Relaxed structures from a DFT study of one N atom on free-standing pristine monolayer 1H-MoS2

They can include metastable forms, forms that only their symmetry keeps from distorting, and reference structures, such as a clean host or a free molecule. Many lattices were held, and may come from another functional. Learned potentials proposed many of the starting structures, and made any amorphous part.

A sheet (27 Mo, 1 N and 54 S atoms, net moment 1 μB), relaxed in r2SCAN+rVV10:
82
Lattice="14.2902 8.2505 0 -14.2902 8.2505 0 0 0 17" pbc="T T F"
S -1.589 0.922 6.225
S -6.353 3.668 6.204
S -3.183 3.677 6.19
S 0.004 3.677 6.191
S 3.175 3.668 6.205
S 6.35 3.668 6.203
S -11.114 6.418 6.205
S -7.941 6.417 6.204
S -4.767 6.419 6.203
S -1.589 6.418 6.203
S 1.59 6.419 6.203
S 4.764 6.418 6.205
S 7.937 6.418 6.205
S 11.093 6.404 6.184
S -12.697 9.167 6.198
S -9.526 9.167 6.203
S -6.354 9.166 6.204
S -3.178 9.166 6.201
S 0 9.166 6.2
S 3.177 9.166 6.204
S 6.348 9.167 6.204
S 9.517 9.167 6.198
S -4.768 11.913 6.201
S -1.589 11.914 6.198
S 1.591 11.912 6.201
S 4.763 11.917 6.204
S 0.019 14.655 6.183
Mo -1.589 15.541 7.73
Mo -3.195 1.862 7.756
Mo 0.016 1.862 7.757
Mo -7.941 4.584 7.764
Mo -4.762 4.587 7.763
Mo -1.59 4.578 7.757
Mo 1.584 4.587 7.763
Mo 4.763 4.585 7.764
Mo 7.938 4.583 7.762
Mo -9.528 7.334 7.765
Mo -6.354 7.334 7.764
Mo -3.178 7.334 7.761
Mo 0 7.335 7.761
Mo 3.177 7.334 7.764
Mo 6.35 7.335 7.765
Mo 9.529 7.333 7.761
Mo -11.113 10.082 7.762
Mo -7.94 10.085 7.764
Mo -4.765 10.082 7.762
Mo -1.589 10.082 7.759
Mo 1.587 10.081 7.762
Mo 4.763 10.084 7.764
Mo 7.935 10.082 7.762
Mo -3.18 12.832 7.756
Mo 0.003 12.832 7.756
Mo 3.175 12.833 7.763
Mo 1.583 15.584 7.76
S 1.591 0.92 9.321
S -6.353 3.667 9.322
S -3.176 3.674 9.326
S -0.003 3.674 9.326
S 3.175 3.667 9.322
S 6.351 3.668 9.324
S -7.941 6.416 9.324
S -4.765 6.419 9.323
S -1.589 6.414 9.318
S 1.587 6.42 9.323
S 4.763 6.417 9.325
S 7.942 6.417 9.322
S 12.699 9.129 9.293
S -9.526 9.167 9.324
S -6.352 9.167 9.323
S -3.175 9.167 9.321
S -0.002 9.167 9.321
S 3.175 9.167 9.323
S 6.349 9.167 9.324
S 9.521 9.171 9.321
S -4.764 11.916 9.32
S -1.589 11.916 9.315
S 1.586 11.916 9.32
S 4.763 11.918 9.324
S -3.172 14.662 9.317
S -0.006 14.663 9.317
S 3.17 14.668 9.322
N -1.586 0.939 10.817

A sheet (27 Mo, 1 N and 54 S atoms, net moment 3 μB), relaxed in r2SCAN+rVV10:
82
Lattice="14.2902 8.2505 0 -14.2902 8.2505 0 0 0 17" pbc="T T F"
S -1.588 0.916 5.57
S 1.586 0.916 5.571
S -6.353 3.668 5.571
S -3.177 3.667 5.57
S -0.001 3.666 5.571
S 3.174 3.667 5.57
S 6.35 3.667 5.571
S -11.117 6.418 5.571
S -7.941 6.417 5.571
S -4.765 6.417 5.57
S -1.588 6.417 5.571
S 1.586 6.417 5.571
S 4.762 6.417 5.57
S 7.938 6.417 5.571
S 11.115 6.418 5.571
S -9.528 9.167 5.571
S -6.352 9.167 5.57
S -3.177 9.167 5.57
S -0.001 9.167 5.57
S 3.174 9.167 5.57
S 6.35 9.167 5.57
S 9.526 9.168 5.57
S -4.764 11.917 5.571
S -1.589 11.917 5.57
S 1.587 11.918 5.57
S 4.763 11.918 5.571
S -0.001 14.669 5.571
Mo -3.176 1.834 7.129
Mo -0.001 1.833 7.131
Mo 3.175 1.833 7.129
Mo -7.941 4.584 7.131
Mo -4.764 4.583 7.13
Mo -1.589 4.583 7.13
Mo 1.586 4.583 7.13
Mo 4.762 4.583 7.13
Mo 7.938 4.584 7.131
Mo -12.704 7.334 7.131
Mo -9.529 7.333 7.131
Mo -6.352 7.334 7.13
Mo -3.177 7.333 7.13
Mo -0.001 7.333 7.131
Mo 3.174 7.334 7.13
Mo 6.35 7.334 7.13
Mo 9.526 7.334 7.13
Mo 12.702 7.334 7.131
Mo -7.94 10.084 7.13
Mo -4.765 10.083 7.13
Mo -1.589 10.084 7.13
Mo 1.586 10.084 7.13
Mo 4.762 10.084 7.13
Mo 7.938 10.085 7.13
Mo -3.176 12.835 7.13
Mo -0.002 12.834 7.129
Mo 3.175 12.835 7.13
S -1.59 0.918 8.689
S 1.588 0.918 8.689
S -6.352 3.667 8.69
S -3.177 3.667 8.689
S -0.001 3.666 8.69
S 3.174 3.667 8.689
S 6.35 3.667 8.69
S -11.116 6.417 8.691
S -7.94 6.418 8.69
S -4.765 6.417 8.689
S -1.589 6.417 8.689
S 1.587 6.417 8.69
S 4.762 6.417 8.689
S 7.938 6.418 8.69
S 11.114 6.417 8.69
S -9.528 9.167 8.689
S -6.352 9.167 8.69
S -3.176 9.167 8.689
S -0.001 9.167 8.69
S 3.174 9.167 8.689
S 6.35 9.168 8.689
S 9.526 9.168 8.689
S -4.764 11.916 8.689
S -1.589 11.917 8.689
S 1.586 11.917 8.689
S 4.762 11.917 8.69
S -0.001 14.667 8.689
N 0 16.497 11.43

A sheet (27 Mo, 1 N and 54 S atoms, net moment 3 μB), relaxed in r2SCAN+rVV10:
82
Lattice="14.2902 8.2505 0 -14.2902 8.2505 0 0 0 17" pbc="T T F"
S -1.589 0.916 5.577
S 1.586 0.916 5.577
S -6.353 3.667 5.578
S -3.177 3.667 5.577
S -0.001 3.666 5.577
S 3.175 3.667 5.578
S 6.35 3.667 5.579
S -11.116 6.417 5.578
S -7.94 6.417 5.578
S -4.764 6.417 5.577
S -1.588 6.417 5.578
S 1.587 6.417 5.578
S 4.763 6.417 5.578
S 7.938 6.417 5.579
S 11.113 6.417 5.578
S -9.528 9.168 5.577
S -6.352 9.168 5.578
S -3.177 9.167 5.578
S -0.001 9.166 5.578
S 3.175 9.167 5.578
S 6.35 9.167 5.578
S 9.525 9.168 5.578
S -4.765 11.918 5.578
S -1.589 11.917 5.579
S 1.586 11.917 5.578
S 4.763 11.917 5.578
S -0.001 14.668 5.578
Mo -3.177 1.833 7.137
Mo -0.001 1.833 7.137
Mo 3.174 1.833 7.136
Mo -7.94 4.584 7.138
Mo -4.765 4.584 7.137
Mo -1.589 4.583 7.136
Mo 1.587 4.583 7.137
Mo 4.762 4.584 7.138
Mo 7.938 4.584 7.138
Mo -12.704 7.334 7.137
Mo -9.528 7.334 7.137
Mo -6.352 7.334 7.137
Mo -3.176 7.334 7.137
Mo -0.001 7.333 7.138
Mo 3.175 7.334 7.137
Mo 6.35 7.334 7.138
Mo 9.526 7.334 7.138
Mo 12.702 7.334 7.137
Mo -7.94 10.084 7.137
Mo -4.764 10.084 7.137
Mo -1.589 10.083 7.138
Mo 1.587 10.084 7.138
Mo 4.763 10.084 7.137
Mo 7.938 10.084 7.137
Mo -3.177 12.834 7.138
Mo -0.001 12.835 7.138
Mo 3.174 12.834 7.137
S 1.587 0.916 8.696
S -6.352 3.667 8.697
S -3.177 3.667 8.696
S -0.001 3.667 8.696
S 3.174 3.667 8.696
S 6.35 3.667 8.698
S -11.116 6.417 8.696
S -7.94 6.418 8.697
S -4.765 6.417 8.697
S -1.589 6.416 8.697
S 1.588 6.416 8.697
S 4.763 6.417 8.697
S 7.938 6.418 8.697
S 11.114 6.417 8.697
S -9.529 9.167 8.696
S -6.352 9.168 8.697
S -3.177 9.167 8.697
S -0.001 9.167 8.697
S 3.175 9.167 8.697
S 6.35 9.168 8.697
S 9.526 9.167 8.697
S 12.7 9.166 8.696
S -4.764 11.917 8.697
S -1.589 11.917 8.697
S 1.587 11.917 8.697
S 4.762 11.917 8.697
S -0.001 14.669 8.697
N -0.004 1.833 11.423

A sheet (27 Mo, 1 N and 54 S atoms, net moment 1 μB), relaxed in r2SCAN+rVV10:
82
Lattice="14.2902 8.2505 0 -14.2902 8.2505 0 0 0 17" pbc="T T F"
S -11.109 6.416 6.35
S -0.003 14.657 6.286
S -1.592 0.92 6.36
S 1.589 0.923 6.356
S -6.351 3.668 6.39
S -3.176 3.666 6.39
S -0.001 3.672 6.383
S 3.174 3.668 6.389
S 6.349 3.669 6.39
S -7.938 6.417 6.385
S -4.762 6.418 6.396
S -1.589 6.418 6.396
S 1.586 6.419 6.396
S 4.76 6.419 6.396
S 7.936 6.418 6.388
S 11.108 6.417 6.354
S -9.527 9.17 6.379
S -6.35 9.167 6.391
S -3.173 9.169 6.394
S -0.001 9.167 6.392
S 3.171 9.169 6.394
S 6.348 9.167 6.392
S 9.525 9.169 6.382
S -4.766 11.915 6.383
S -1.579 11.916 6.374
S 1.575 11.916 6.374
S 4.764 11.915 6.382
Mo -0.001 1.822 7.925
Mo -1.588 4.579 7.95
Mo 1.585 4.579 7.949
Mo 7.941 4.585 7.947
Mo -9.541 7.333 7.932
Mo 9.538 7.333 7.936
Mo -11.122 10.073 7.936
Mo -7.942 10.083 7.946
Mo -4.762 10.087 7.949
Mo -1.584 10.095 7.947
Mo 1.582 10.095 7.947
Mo 4.759 10.088 7.949
Mo 7.939 10.084 7.948
Mo 11.12 10.073 7.939
Mo -3.167 12.843 7.929
Mo 3.165 12.844 7.926
Mo 6.346 12.835 7.945
Mo -0.002 12.879 7.914
Mo -1.56 15.56 7.881
Mo 1.559 15.562 7.875
Mo -4.763 4.581 7.952
Mo 4.761 4.582 7.952
Mo -6.355 7.335 7.95
Mo -3.175 7.336 7.955
Mo -0.001 7.336 7.955
Mo 3.172 7.337 7.955
Mo 6.352 7.334 7.952
N 0.004 14.707 9.076
S -0.001 3.646 9.501
S -3.172 3.652 9.506
S 3.17 3.652 9.505
S -7.956 6.42 9.501
S -4.767 6.416 9.511
S -1.588 6.413 9.513
S 1.585 6.413 9.513
S 4.763 6.417 9.512
S 7.953 6.419 9.504
S -12.722 9.118 9.474
S 12.722 9.12 9.478
S -9.537 9.161 9.498
S -6.353 9.17 9.508
S -3.172 9.177 9.51
S -0.001 9.177 9.51
S 3.169 9.177 9.51
S 6.35 9.17 9.509
S 9.535 9.161 9.501
S -7.937 11.916 9.508
S -4.751 11.928 9.5
S 4.748 11.93 9.499
S 7.934 11.917 9.508
S -1.573 11.953 9.491
S 1.571 11.954 9.491
S -3.127 14.676 9.476
S 3.124 14.678 9.472
S 0.008 14.621 10.714

A sheet (27 Mo, 1 N and 54 S atoms, net moment 1 μB), relaxed in r2SCAN+rVV10:
82
Lattice="14.2902 8.2505 0 -14.2902 8.2505 0 0 0 17" pbc="T T F"
S -11.014 6.385 6.818
S 11.012 6.386 6.818
S -6.335 3.672 6.878
S -3.152 3.686 6.941
S 3.15 3.686 6.942
S 6.332 3.672 6.879
S -7.887 6.41 6.868
S -4.721 6.421 6.899
S 4.718 6.421 6.899
S 7.884 6.41 6.867
S -9.505 9.178 6.884
S -6.324 9.161 6.872
S -3.142 9.156 6.917
S 3.14 9.155 6.917
S 6.322 9.161 6.872
S 9.502 9.178 6.883
S -4.778 11.896 6.876
S -1.585 11.912 6.917
S 1.583 11.912 6.918
S 4.775 11.896 6.876
S 0 14.612 6.885
S -1.614 0.961 6.996
S 1.613 0.961 6.997
S -0.001 3.592 7.041
S -1.562 6.383 6.968
S 1.56 6.382 6.969
S -0.001 9.157 6.95
Mo -7.923 4.576 8.431
Mo 7.92 4.576 8.43
Mo -9.468 7.317 8.429
Mo -6.32 7.334 8.44
Mo 6.317 7.333 8.44
Mo 9.465 7.317 8.428
Mo -7.908 10.082 8.432
Mo -4.756 10.074 8.447
Mo 4.753 10.074 8.447
Mo 7.905 10.082 8.431
Mo -3.219 12.84 8.44
Mo 3.218 12.839 8.441
Mo -4.766 4.598 8.465
Mo 4.763 4.598 8.465
Mo -12.48 7.243 8.454
Mo 12.479 7.244 8.453
Mo -3.162 7.331 8.49
Mo -0.001 7.332 8.525
Mo 3.16 7.331 8.49
Mo -11.034 10.111 8.492
Mo -1.589 10.094 8.492
Mo 1.586 10.094 8.492
Mo 11.031 10.111 8.49
Mo -0.001 12.842 8.455
Mo -1.581 4.566 8.554
Mo 1.578 4.566 8.554
Mo -0.001 1.834 8.689
N 0 16.236 8.907
S -10.977 6.371 10.044
S -7.894 6.405 9.994
S -4.767 6.424 10.029
S 4.764 6.424 10.029
S 7.891 6.405 9.993
S 10.975 6.373 10.043
S -9.443 9.152 10.006
S -6.335 9.164 10.002
S -3.183 9.179 10.036
S 3.181 9.178 10.037
S 6.333 9.163 10.001
S 9.441 9.152 10.005
S -7.928 11.91 10.002
S -4.788 11.907 9.997
S 4.786 11.906 9.998
S 7.925 11.91 10.001
S -1.6 11.964 10.025
S 1.598 11.964 10.025
S -0.001 14.915 10.008
S -3.232 3.681 10.063
S 3.23 3.681 10.064
S -1.596 6.429 10.083
S 1.594 6.428 10.084
S -12.458 9.206 10.143
S -0.001 9.192 10.062
S 12.456 9.205 10.142
S -0.001 3.683 10.182

A sheet (27 Mo, 1 N and 54 S atoms, net moment 1 μB), relaxed in r2SCAN+rVV10:
82
Lattice="14.2902 8.2505 0 -14.2902 8.2505 0 0 0 17" pbc="T T F"
S 0 13.975 6.626
S -11.143 6.444 7.145
S 11.136 6.445 7.146
S -1.618 1.054 7.179
S 1.609 1.053 7.179
S -6.353 3.68 7.21
S -3.186 3.713 7.229
S -0.004 3.727 7.233
S 3.178 3.713 7.228
S 6.344 3.681 7.209
S -7.942 6.428 7.19
S -4.773 6.424 7.227
S 4.766 6.425 7.226
S 7.934 6.428 7.19
S -3.193 9.135 7.225
S -0.004 9.122 7.24
S 3.185 9.135 7.225
S -9.528 9.198 7.196
S -6.357 9.174 7.207
S 6.349 9.174 7.207
S 9.521 9.198 7.196
S -1.637 11.793 7.172
S 1.629 11.792 7.172
S -4.776 11.912 7.184
S 4.768 11.911 7.185
N -0.005 15.463 7.156
S -1.595 6.426 7.251
S 1.587 6.426 7.251
Mo -9.547 7.344 8.728
Mo 9.539 7.344 8.728
Mo -12.744 7.427 8.659
Mo 12.736 7.428 8.66
Mo -0.004 12.686 8.688
Mo -3.16 12.837 8.706
Mo 3.152 12.837 8.706
Mo -3.194 1.875 8.77
Mo -0.004 1.889 8.768
Mo 3.186 1.875 8.769
Mo -7.953 4.596 8.753
Mo -4.783 4.599 8.788
Mo -1.599 4.604 8.807
Mo 1.591 4.604 8.807
Mo 4.775 4.599 8.788
Mo 7.945 4.596 8.752
Mo -6.37 7.344 8.771
Mo -3.196 7.331 8.803
Mo -0.004 7.326 8.817
Mo 3.188 7.33 8.802
Mo 6.362 7.344 8.77
Mo -1.608 10.042 8.789
Mo 1.6 10.041 8.789
Mo -7.94 10.095 8.765
Mo -4.77 10.088 8.768
Mo 4.762 10.088 8.768
Mo 7.932 10.095 8.765
S -0.004 14.631 10.135
S -3.12 14.694 10.242
S 3.112 14.694 10.242
S 1.585 0.917 10.295
S -7.98 6.429 10.31
S 7.971 6.429 10.309
S -9.531 9.161 10.314
S -6.361 9.18 10.329
S 6.353 9.18 10.329
S 9.523 9.161 10.314
S 12.698 9.168 10.296
S -7.917 11.926 10.329
S -4.74 11.947 10.296
S -1.608 11.911 10.303
S 1.599 11.911 10.303
S 4.731 11.947 10.297
S 7.909 11.925 10.33
S -3.198 3.68 10.355
S -0.004 3.685 10.363
S 3.191 3.68 10.354
S -4.8 6.426 10.351
S -1.606 6.425 10.374
S 1.599 6.425 10.374
S 4.793 6.426 10.351
S -3.206 9.167 10.354
S -0.004 9.163 10.366
S 3.198 9.167 10.354

A sheet (27 Mo, 1 N and 54 S atoms, net moment 1 μB), relaxed in r2SCAN+rVV10:
82
Lattice="14.2902 8.2505 0 -14.2902 8.2505 0 0 0 17" pbc="T T F"
S 1.573 0.923 6.723
S -6.36 3.671 6.668
S 3.154 3.678 6.703
S 6.354 3.692 6.685
S -11.127 6.424 6.67
S -7.944 6.43 6.65
S -4.764 6.437 6.67
S -1.596 6.383 6.725
S 1.566 6.397 6.704
S 4.757 6.416 6.686
S 7.963 6.44 6.725
S 3.156 9.149 6.666
S -9.526 9.184 6.666
S -6.347 9.193 6.665
S -3.179 9.172 6.685
S -0.02 9.151 6.684
S 6.335 9.157 6.671
S -4.758 11.945 6.703
S -1.609 11.929 6.701
S 1.574 11.906 6.665
S 4.75 11.913 6.65
S -0.012 14.676 6.722
S -0.025 3.632 6.772
S -3.181 3.655 6.76
S 11.13 6.454 6.77
S 9.535 9.178 6.76
S -1.628 0.939 6.938
Mo -7.959 4.594 8.21
Mo -4.801 4.624 8.246
Mo 4.759 4.59 8.249
Mo -9.523 7.339 8.217
Mo 3.164 7.329 8.244
Mo -6.362 7.355 8.218
Mo -11.091 10.085 8.25
Mo -7.935 10.097 8.229
Mo -4.766 10.095 8.243
Mo -1.595 10.083 8.248
Mo 1.578 10.073 8.228
Mo 4.74 10.082 8.218
Mo 7.886 10.095 8.247
Mo 0.01 12.811 8.248
Mo 3.172 12.827 8.216
Mo -1.607 4.58 8.325
Mo 1.577 4.583 8.286
Mo 7.935 4.592 8.262
Mo -12.684 7.322 8.264
Mo -3.187 7.344 8.251
Mo -0.009 7.331 8.263
Mo 6.336 7.338 8.252
Mo 9.521 7.351 8.325
Mo -3.182 12.842 8.284
Mo 0.066 1.807 8.364
Mo -3.285 1.897 8.416
Mo -1.532 15.538 8.361
S -6.402 3.696 9.792
S 3.19 3.668 9.819
S 6.344 3.666 9.806
S -11.082 6.398 9.791
S -7.946 6.424 9.773
S -1.603 6.447 9.837
S 1.586 6.43 9.825
S 4.75 6.42 9.808
S 7.905 6.414 9.837
S -4.799 6.458 9.799
S -9.498 9.161 9.791
S -6.359 9.175 9.79
S -3.186 9.176 9.807
S -0.003 9.173 9.806
S 3.164 9.168 9.79
S 6.299 9.177 9.799
S -4.776 11.911 9.824
S -1.583 11.903 9.818
S 1.607 11.894 9.79
S 4.753 11.919 9.773
S 0.005 3.675 9.88
S -3.273 3.792 9.87
S -12.583 9.14 9.854
S 9.374 9.188 9.871
S 0.083 14.575 9.853
S -3.18 14.657 9.878
S 13.194 8.877 10.232
N -2.453 1.425 10.35

A sheet (27 Mo, 1 N and 54 S atoms, net moment 1 μB), relaxed in r2SCAN+rVV10:
82
Lattice="14.2902 8.2505 0 -14.2902 8.2505 0 0 0 17" pbc="T T F"
S -1.688 0.974 6.918
S 1.686 0.975 6.918
S -6.352 3.667 6.94
S -3.188 3.692 6.942
S -0.001 3.73 6.9
S 3.186 3.693 6.942
S 6.35 3.667 6.94
S -11.061 6.386 6.9
S -7.924 6.412 6.94
S -4.765 6.424 6.936
S -1.592 6.433 6.94
S 1.591 6.433 6.94
S 4.763 6.424 6.936
S 7.922 6.412 6.94
S 11.058 6.385 6.9
S -9.5 9.165 6.942
S -6.346 9.164 6.936
S -3.183 9.163 6.936
S -0.001 9.167 6.939
S 3.181 9.164 6.936
S 6.344 9.164 6.936
S 9.498 9.165 6.942
S -4.777 11.906 6.94
S -1.606 11.894 6.942
S 1.603 11.895 6.942
S 4.775 11.907 6.94
S -0.001 14.553 6.919
Mo -3.232 1.866 8.5
Mo 3.23 1.866 8.5
Mo -0.001 1.975 8.5
Mo -7.933 4.579 8.5
Mo -4.771 4.599 8.5
Mo -1.582 4.605 8.5
Mo 1.581 4.606 8.5
Mo 4.769 4.6 8.5
Mo 7.931 4.579 8.5
Mo -12.582 7.264 8.5
Mo -9.512 7.317 8.5
Mo -6.345 7.336 8.5
Mo -3.182 7.339 8.5
Mo -0.001 7.342 8.5
Mo 3.18 7.339 8.5
Mo 6.343 7.335 8.5
Mo 9.51 7.317 8.5
Mo 12.578 7.263 8.5
N 14.288 8.25 8.5
Mo -7.923 10.082 8.5
Mo -4.767 10.076 8.5
Mo -1.599 10.07 8.5
Mo 1.597 10.07 8.5
Mo 4.765 10.077 8.5
Mo 7.921 10.082 8.5
Mo -3.2 12.829 8.5
Mo -0.001 12.77 8.5
Mo 3.197 12.83 8.5
S -1.688 0.974 10.081
S 1.686 0.974 10.081
S -6.352 3.667 10.06
S -3.188 3.692 10.058
S -0.001 3.73 10.1
S 3.186 3.693 10.058
S 6.35 3.667 10.061
S -11.062 6.386 10.1
S -7.924 6.412 10.06
S -4.765 6.424 10.064
S -1.592 6.433 10.06
S 1.591 6.433 10.06
S 4.763 6.424 10.064
S 7.923 6.412 10.06
S 11.058 6.385 10.1
S -9.5 9.165 10.058
S -6.346 9.164 10.064
S -3.183 9.163 10.064
S -0.001 9.167 10.06
S 3.181 9.164 10.064
S 6.344 9.164 10.064
S 9.499 9.165 10.058
S -4.777 11.906 10.06
S -1.606 11.895 10.058
S 1.603 11.895 10.058
S 4.775 11.907 10.061
S -0.001 14.553 10.081

A sheet (27 Mo and 54 S atoms), relaxed in r2SCAN+rVV10:
81
Lattice="14.2902 8.2505 0 -14.2902 8.2505 0 0 0 17" pbc="T T F"
S -1.588 0.916 6.94
S 1.586 0.916 6.94
S -6.353 3.666 6.94
S -3.177 3.666 6.94
S -0.001 3.667 6.94
S 3.175 3.666 6.94
S 6.35 3.666 6.94
S -11.116 6.416 6.94
S -7.94 6.416 6.941
S -4.764 6.417 6.941
S -1.589 6.417 6.941
S 1.587 6.417 6.94
S 4.762 6.417 6.94
S 7.938 6.416 6.94
S 11.114 6.417 6.941
S -9.528 9.167 6.941
S -6.352 9.167 6.94
S -3.177 9.167 6.94
S -0.001 9.167 6.94
S 3.174 9.167 6.94
S 6.35 9.167 6.941
S 9.526 9.167 6.941
S -4.764 11.917 6.941
S -1.589 11.917 6.941
S 1.587 11.917 6.941
S 4.762 11.917 6.941
S -0.002 14.668 6.941
Mo -3.176 1.833 8.5
Mo -0.001 1.833 8.5
Mo 3.174 1.833 8.5
Mo -7.941 4.583 8.5
Mo -4.765 4.582 8.5
Mo -1.589 4.582 8.5
Mo 1.587 4.583 8.5
Mo 4.763 4.583 8.5
Mo 7.938 4.583 8.5
Mo -12.703 7.333 8.5
Mo -9.528 7.333 8.5
Mo -6.352 7.333 8.5
Mo -3.176 7.334 8.5
Mo -0.001 7.335 8.5
Mo 3.174 7.333 8.5
Mo 6.35 7.333 8.5
Mo 9.525 7.333 8.5
Mo 12.701 7.333 8.501
Mo -7.94 10.084 8.5
Mo -4.765 10.083 8.5
Mo -1.589 10.083 8.5
Mo 1.586 10.083 8.5
Mo 4.762 10.084 8.5
Mo 7.938 10.084 8.5
Mo -3.177 12.835 8.5
Mo -0.001 12.835 8.5
Mo 3.175 12.834 8.5
S -1.588 0.917 10.06
S 1.586 0.916 10.059
S -6.352 3.666 10.06
S -3.177 3.666 10.06
S -0.001 3.667 10.059
S 3.175 3.666 10.059
S 6.35 3.666 10.059
S -11.116 6.417 10.06
S -7.94 6.417 10.06
S -4.764 6.416 10.059
S -1.589 6.417 10.059
S 1.587 6.417 10.059
S 4.762 6.416 10.059
S 7.937 6.416 10.059
S 11.113 6.417 10.06
S -9.528 9.167 10.059
S -6.353 9.167 10.059
S -3.177 9.167 10.06
S -0.001 9.167 10.06
S 3.175 9.167 10.059
S 6.35 9.166 10.059
S 9.526 9.167 10.059
S -4.765 11.917 10.059
S -1.589 11.917 10.059
S 1.587 11.917 10.059
S 4.763 11.917 10.06
S -0.001 14.668 10.06
